Relaxed crystal structures

SrSn (Cmcm), relaxed in PBE:
{"group": "Cmcm", "cell": {"a": 5.092, "b": 12.19, "c": 4.551}, "sites": [["Sr", "4c", 0, 0.1356, 0.25], ["Sn", "4c", 0, 0.4205, 0.25]]}

SrCaSn (P-62m), relaxed in PBE:
{"group": "P-62m", "cell": {"a": 8.523, "c": 5.075}, "sites": [["Sr", "3f", 0.5789, 0, 0], ["Ca", "3g", 0.2527, 0, 0.5], ["Sn", "1a", 0, 0, 0], ["Sn", "2d", "1/3", "2/3", 0.5]]}
